Relaxed structures: Fm-3m Fe3Si(100) on Fm-3m Au(100)

1 cell of Fe3Si(100) on 2 of Au(100), with [01-1] along [001]; the film is strained by +3.7% and +3.7% in the plane and −4.0% along its normal. The learned potential PET-MAD placed the film on the substrate, for up to three pairs of terminations. DFT then relaxed up to 6 Å on each side of the interface, with the rest of the substrate held and the rest of the film rigid, and the same atoms of each slab alone.

The interface (12 Au, 15 Fe and 5 Si atoms), relaxed in r2SCAN+rVV10:
32
Lattice="2.9074 2.9074 0 -2.9074 2.9074 0 0 0 38.4" pbc="T T F"
Au -1.451 4.355 7.107
Au 1.456 4.355 7.107
Au 0.001 2.9 9.144
Au 0.001 5.807 9.144
Au -1.447 1.457 11.212
Au -1.447 4.364 11.212
Au 0.011 2.913 13.241
Au -2.896 2.913 13.251
Au -1.438 1.46 15.283
Au -1.438 4.367 15.283
Au 0.019 2.914 17.326
Au -2.888 2.914 17.392
Fe -1.433 1.46 19.113
Fe -1.433 4.368 19.113
Fe -2.886 2.915 20.558
Si 0.021 2.915 20.641
Fe -1.432 1.461 21.901
Fe -1.432 4.368 21.901
Si -2.886 2.915 23.236
Fe 0.022 2.915 23.241
Fe -1.432 1.461 24.584
Fe -1.432 4.368 24.584
Fe -2.885 2.915 25.93
Si 0.022 2.915 25.93
Fe -1.432 1.461 27.275
Fe -1.432 4.368 27.275
Si -2.885 2.915 28.62
Fe 0.022 2.915 28.62
Fe -1.432 1.461 29.966
Fe -1.432 4.368 29.966
Fe -2.885 2.915 31.311
Si 0.022 2.915 31.311

The strained slab of Fm-3m Fe3Si(100) alone (15 Fe and 5 Si atoms), relaxed in r2SCAN+rVV10:
20
Lattice="2.9074 2.9074 0 -2.9074 2.9074 0 0 0 25.6" pbc="T T F"
Fe -1.405 1.457 6.724
Fe -1.448 4.364 6.724
Fe -2.88 2.905 8.113
Si 0.027 2.921 8.173
Fe -1.423 1.458 9.451
Fe -1.429 4.365 9.451
Si -2.88 2.91 10.791
Fe 0.027 2.912 10.794
Fe -1.426 1.458 12.127
Fe -1.426 4.365 12.127
Fe -2.88 2.911 13.473
Si 0.027 2.911 13.473
Fe -1.426 1.458 14.818
Fe -1.426 4.365 14.818
Si -2.88 2.911 16.164
Fe 0.027 2.911 16.164
Fe -1.426 1.458 17.509
Fe -1.426 4.365 17.509
Fe -2.88 2.911 18.854
Si 0.027 2.911 18.854
